Relaxed structures: P-4m2 CdZnTe2(100) [zincblende (110)] on I-42d MgGeP2(110)

3 cells of CdZnTe2(100) on 2 of MgGeP2(110), with [011] along [1-10]; the film is strained by +4.7% and −3.1% in the plane and −0.6% along its normal. The learned potential PET-MAD placed the film on the substrate, for up to three pairs of terminations. DFT then relaxed up to 6 Å on each side of the interface, with the rest of the substrate held and the rest of the film rigid, and the same atoms of each slab alone.

The interface (15 Cd, 18 Ge, 18 Mg, 36 P, 30 Te and 15 Zn atoms), relaxed in r2SCAN+rVV10:
132
Lattice="4.9471 6.4462 0 -8.3994 6.4462 0 0 0 51.84" pbc="T T F"
P -1.835 3.839 6.594
P -3.561 10.285 6.594
P -5.828 7.289 6.967
P 0.845 7.289 6.967
Mg -1.486 6.226 7.271
Mg -3.212 12.672 7.271
Ge -3.73 3.086 7.397
Ge -5.456 9.532 7.397
P -5.183 4.101 8.85
P 1.49 4.102 8.85
Mg -0.878 3.228 8.904
Mg -2.604 9.674 8.904
Ge -5.035 6.43 8.982
Ge 1.638 6.43 8.982
P -2.831 7.166 9.167
P 3.842 7.166 9.167
P -6.16 7.145 10.91
P 0.513 7.145 10.91
Mg 2.468 3.22 11.053
P -1.818 4.115 11.136
Ge -8.376 6.443 11.064
Ge -1.702 6.443 11.064
Mg 0.742 9.666 11.053
P -3.544 10.561 11.136
P -0.975 0.903 12.956
P -2.701 7.349 12.956
Ge -0.863 3.223 13.078
Mg -5.063 6.446 13.078
Mg 1.61 6.446 13.078
Ge -2.589 9.669 13.078
P 1.349 3.932 13.201
P -0.377 10.378 13.201
P -1.988 3.932 14.987
P -3.714 10.378 14.987
Mg 0 0 15.11
Ge -4.2 3.223 15.11
Ge 2.474 3.223 15.11
Mg -1.726 6.446 15.11
P -6.038 7.349 15.232
P 0.635 7.349 15.232
P -5.175 4.126 17.019
P 1.498 4.126 17.019
Mg -0.863 3.223 17.141
Ge -5.063 6.446 17.141
Ge 1.61 6.446 17.141
Mg -2.589 9.669 17.141
P -2.851 7.155 17.264
P 3.823 7.155 17.264
P 0.444 7.242 19.001
P -6.146 7.088 19.082
Mg -5.847 9.592 19.104
Ge -3.409 12.844 19.134
Ge -1.749 6.486 19.205
Mg -4.3 3.312 19.264
P -1.906 4.154 19.3
P -3.511 10.532 19.324
P -0.933 0.852 21.014
Ge -0.756 3.148 21.052
P 1.392 3.945 21.148
Mg 1.603 6.447 21.054
P -2.754 7.365 21.153
Ge -2.563 9.711 21.287
Mg -5.147 6.552 21.387
P -0.37 10.419 21.522
P -1.946 3.696 22.993
P -3.884 10.716 23.026
Mg -1.642 6.297 23.183
P 0.684 7.092 23.242
Mg 0.107 0.357 23.268
Ge 2.242 3.514 23.28
Ge 0.703 9.41 23.371
P -5.969 7.664 23.515
Zn 1.537 5.489 24.642
Te -1.327 2.253 24.982
Te -2.914 9.776 25.106
Zn -4.705 7.727 25.422
Zn -3.859 3.664 25.635
Te -2.763 6.024 25.698
Te 1.415 5.48 27.344
Cd 0.166 2.988 27.351
Cd -2.296 11.38 27.418
Cd -0.975 6.893 27.648
Te -6.177 7.532 27.601
Te -0.121 9.569 27.819
Te -1.43 2.075 29.595
Zn 2.648 5.946 29.732
Zn -4.69 8.031 29.724
Te -3.826 10.604 29.68
Zn -3.451 3.732 29.802
Te -2.697 6.292 29.788
Cd 0.086 2.744 31.921
Te 1.18 5.381 31.919
Cd -1.065 7.042 31.921
Te -6.069 7.53 31.919
Te 0.029 9.678 31.919
Cd -2.216 11.339 31.921
Te -1.53 2.029 34.122
Zn -3.522 3.755 34.123
Zn 2.576 5.903 34.123
Te -2.68 6.326 34.122
Zn -4.672 8.052 34.123
Te -3.831 10.623 34.122
Cd 0.086 2.744 36.325
Te 1.18 5.381 36.323
Cd -1.065 7.042 36.325
Te -6.069 7.53 36.323
Te 0.029 9.678 36.323
Cd -2.216 11.339 36.325
Te -1.53 2.029 38.526
Zn -3.522 3.755 38.526
Zn 2.576 5.903 38.526
Te -2.68 6.326 38.526
Zn -4.672 8.052 38.526
Te -3.831 10.623 38.526
Cd 0.086 2.744 40.729
Te 1.18 5.381 40.727
Cd -1.065 7.042 40.729
Te -6.069 7.53 40.727
Te 0.029 9.678 40.727
Cd -2.216 11.339 40.729
Te -1.536 1.996 42.923
Te -2.686 6.293 42.923
Te -3.837 10.591 42.923
Zn -3.546 3.708 42.975
Zn 2.551 5.856 42.975
Zn -4.697 8.005 42.975
Cd 0.507 2.93 44.535
Cd -0.644 7.227 44.535
Cd -1.794 11.525 44.535
Te 1.334 5.448 45.255
Te -5.914 7.597 45.255
Te 0.184 9.746 45.255

The strained slab of P-4m2 CdZnTe2(100) [zincblende (110)] alone (15 Cd, 30 Te and 15 Zn atoms), relaxed in r2SCAN+rVV10:
60
Lattice="4.9471 6.4462 0 -8.3994 6.4462 0 0 0 33.6" pbc="T T F"
Te -1.419 2.089 6.72
Te -2.569 6.387 6.723
Te -3.72 10.684 6.721
Zn -3.083 3.942 7.517
Zn 3.016 6.088 7.518
Zn -4.231 8.239 7.515
Cd 0.072 2.736 9.024
Cd -1.077 7.035 9.025
Cd -2.228 11.332 9.025
Te 1.177 5.38 9.211
Te -6.071 7.529 9.213
Te 0.028 9.676 9.215
Te -1.487 2.035 11.316
Te -2.637 6.332 11.317
Te -3.788 10.629 11.317
Zn -3.482 3.761 11.386
Zn 2.614 5.909 11.386
Zn -4.634 8.058 11.386
Cd 0.095 2.748 13.546
Te 1.189 5.385 13.544
Cd -1.056 7.046 13.546
Te -6.06 7.534 13.544
Te 0.038 9.683 13.544
Cd -2.207 11.343 13.546
Te -1.521 2.033 15.747
Zn -3.513 3.759 15.748
Zn 2.585 5.908 15.748
Te -2.671 6.33 15.747
Zn -4.663 8.056 15.748
Te -3.822 10.628 15.747
Te 1.189 5.385 17.948
Te -6.06 7.534 17.948
Te 0.038 9.683 17.948
Cd 0.095 2.748 17.95
Cd -1.056 7.046 17.95
Cd -2.207 11.343 17.95
Te -1.521 2.033 20.151
Zn -3.513 3.759 20.151
Zn 2.585 5.908 20.151
Te -2.671 6.33 20.151
Zn -4.663 8.056 20.151
Te -3.822 10.628 20.151
Cd 0.095 2.748 22.354
Te 1.189 5.385 22.352
Cd -1.056 7.046 22.354
Te -6.06 7.534 22.352
Te 0.038 9.683 22.352
Cd -2.207 11.343 22.354
Te -1.527 2 24.548
Te -2.678 6.298 24.548
Te -3.828 10.595 24.548
Zn -3.537 3.712 24.6
Zn 2.56 5.861 24.6
Zn -4.688 8.009 24.6
Cd 0.516 2.934 26.16
Cd -0.635 7.232 26.16
Cd -1.785 11.529 26.16
Te 1.343 5.453 26.88
Te -5.905 7.601 26.88
Te 0.193 9.75 26.88

The interface (15 Cd, 18 Ge, 18 Mg, 36 P, 30 Te and 15 Zn atoms), relaxed in r2SCAN+rVV10:
132
Lattice="4.9471 6.4462 0 -8.3994 6.4462 0 0 0 53.76" pbc="T T F"
P -1.835 3.839 7.431
P -3.561 10.285 7.431
P -5.828 7.289 7.804
P 0.845 7.289 7.804
Mg -1.486 6.226 8.108
Mg -3.212 12.672 8.108
Ge -3.73 3.086 8.234
Ge -5.456 9.532 8.234
Mg -0.878 3.228 9.741
P -5.183 4.101 9.687
P 1.49 4.102 9.687
Mg -2.604 9.674 9.741
Ge -5.035 6.43 9.819
Ge 1.638 6.43 9.819
P -2.831 7.166 10.004
P 3.842 7.166 10.004
P -6.16 7.145 11.747
P 0.513 7.145 11.747
Mg 2.468 3.22 11.89
Ge -8.376 6.443 11.902
Ge -1.702 6.443 11.902
Mg 0.742 9.666 11.89
P -1.818 4.115 11.973
P -3.544 10.561 11.973
P -0.975 0.903 13.793
P -2.701 7.349 13.793
Ge -0.863 3.223 13.915
Mg -5.063 6.446 13.915
Mg 1.61 6.446 13.915
Ge -2.589 9.669 13.915
P 1.349 3.932 14.038
P -0.377 10.378 14.038
P -1.988 3.932 15.824
P -3.714 10.378 15.824
Mg 0 0 15.947
Ge -4.2 3.223 15.947
Ge 2.474 3.223 15.947
Mg -1.726 6.446 15.947
P -6.038 7.349 16.069
P 0.635 7.349 16.069
P -5.175 4.126 17.856
P 1.498 4.126 17.856
Mg -0.863 3.223 17.978
Ge -5.063 6.446 17.978
Ge 1.61 6.446 17.978
Mg -2.589 9.669 17.978
P -2.851 7.155 18.101
P 3.823 7.155 18.101
Mg -4.141 3.206 19.94
P 0.495 7.134 19.912
P -6.216 7.19 19.863
Mg 2.424 3.256 20.025
Ge -1.721 6.422 20.022
Ge -3.465 12.871 20.018
P -3.607 10.548 20.113
P -1.779 4.102 20.161
P -1.013 0.892 21.912
P -0.47 10.585 21.943
P -2.631 7.311 21.989
Ge -2.596 9.634 22.001
Ge -0.748 3.204 22.06
Mg 1.542 6.44 22.133
Mg -5.073 6.65 22.051
P 1.46 3.896 22.26
Ge 0.899 9.448 23.279
P -2.01 3.874 23.919
Mg 4.901 6.392 24.039
P -3.592 10.29 23.98
P -6.141 7.369 24.212
Ge 2.496 3.259 24.323
Mg -1.711 6.438 24.273
P 0.6 7.527 24.294
Cd -2.383 2.071 25.77
Te -4.928 6.08 26.014
Cd -2.23 10.644 26.197
Cd 1.512 4.578 26.378
Te 3.925 6.168 26.702
Te -0.972 5.689 26.872
Te -3.253 2.706 28.414
Zn -4.946 7.552 28.368
Te -2.641 9.044 28.44
Te 1.339 2.651 28.5
Zn -0.406 7.54 28.578
Zn -0.985 1.355 28.801
Te -5.027 6.146 30.642
Cd -2.315 10.818 30.642
Cd -2.82 4.428 30.691
Cd 1.64 4.39 30.688
Te -0.561 6.118 30.807
Te 3.887 6.118 30.801
Zn -0.931 1.205 32.908
Te -3.114 2.683 32.907
Te 1.335 2.683 32.907
Zn -4.882 7.651 32.908
Zn -0.433 7.651 32.908
Te -2.616 9.129 32.907
Cd -2.841 4.428 35.111
Cd 1.608 4.428 35.111
Te -5.025 6.167 35.109
Te -0.577 6.167 35.109
Te 3.872 6.167 35.109
Cd -2.342 10.874 35.111
Zn -0.931 1.205 37.312
Te -3.114 2.683 37.311
Te 1.335 2.683 37.311
Zn -4.882 7.651 37.312
Zn -0.433 7.651 37.312
Te -2.616 9.129 37.311
Cd -2.841 4.428 39.514
Cd 1.608 4.428 39.514
Te -5.025 6.167 39.513
Te -0.577 6.167 39.513
Te 3.872 6.167 39.513
Cd -2.342 10.874 39.514
Zn -0.931 1.205 41.716
Te -3.114 2.683 41.715
Te 1.335 2.683 41.715
Zn -4.882 7.651 41.716
Zn -0.433 7.651 41.716
Te -2.616 9.129 41.715
Te -5.03 6.107 43.862
Te -0.581 6.107 43.862
Te 3.868 6.107 43.862
Cd -2.851 4.345 44.02
Cd 1.598 4.345 44.02
Cd -2.353 10.791 44.02
Zn -0.863 1.626 45.553
Zn -4.814 8.072 45.553
Zn -0.365 8.072 45.553
Te -3.084 2.754 46.338
Te 1.365 2.754 46.338
Te -2.586 9.2 46.338

The strained slab of P-4m2 CdZnTe2(100) [zincblende (110)] alone (15 Cd, 30 Te and 15 Zn atoms), relaxed in r2SCAN+rVV10:
60
Lattice="4.9471 6.4462 0 -8.3994 6.4462 0 0 0 33.6" pbc="T T F"
Te -4.999 6.349 6.721
Te -0.549 6.348 6.723
Te 3.9 6.347 6.722
Cd -2.77 4.902 7.452
Cd 1.681 4.904 7.45
Cd -2.268 11.348 7.452
Zn -0.961 1.195 8.993
Zn -4.911 7.641 8.993
Zn -0.462 7.64 8.995
Te -3.136 2.689 9.068
Te 1.312 2.689 9.067
Te -2.638 9.136 9.069
Te -5.008 6.175 11.237
Te -0.558 6.174 11.237
Te 3.89 6.176 11.236
Cd -2.807 4.431 11.285
Cd 1.643 4.431 11.285
Cd -2.308 10.878 11.286
Zn -0.945 1.194 13.449
Te -3.127 2.671 13.448
Te 1.321 2.671 13.448
Zn -4.895 7.64 13.449
Zn -0.447 7.64 13.449
Te -2.629 9.117 13.448
Te -5.039 6.156 15.65
Te -0.59 6.155 15.65
Te 3.859 6.155 15.65
Cd -2.854 4.417 15.652
Cd 1.595 4.417 15.652
Cd -2.356 10.863 15.652
Zn -0.945 1.194 17.853
Te -3.127 2.671 17.852
Te 1.321 2.671 17.852
Zn -4.895 7.64 17.853
Zn -0.447 7.64 17.853
Te -2.629 9.117 17.852
Cd -2.854 4.417 20.055
Cd 1.595 4.417 20.055
Te -5.039 6.156 20.053
Te -0.59 6.155 20.053
Te 3.859 6.155 20.053
Cd -2.356 10.863 20.055
Zn -0.945 1.194 22.257
Te -3.127 2.671 22.256
Te 1.321 2.671 22.256
Zn -4.895 7.64 22.257
Zn -0.447 7.64 22.257
Te -2.629 9.117 22.256
Te -5.043 6.096 24.403
Te -0.594 6.096 24.403
Te 3.854 6.096 24.403
Cd -2.864 4.334 24.561
Cd 1.584 4.334 24.561
Cd -2.366 10.78 24.561
Zn -0.877 1.615 26.094
Zn -4.827 8.061 26.094
Zn -0.378 8.061 26.094
Te -3.098 2.742 26.879
Te 1.351 2.742 26.879
Te -2.599 9.188 26.879
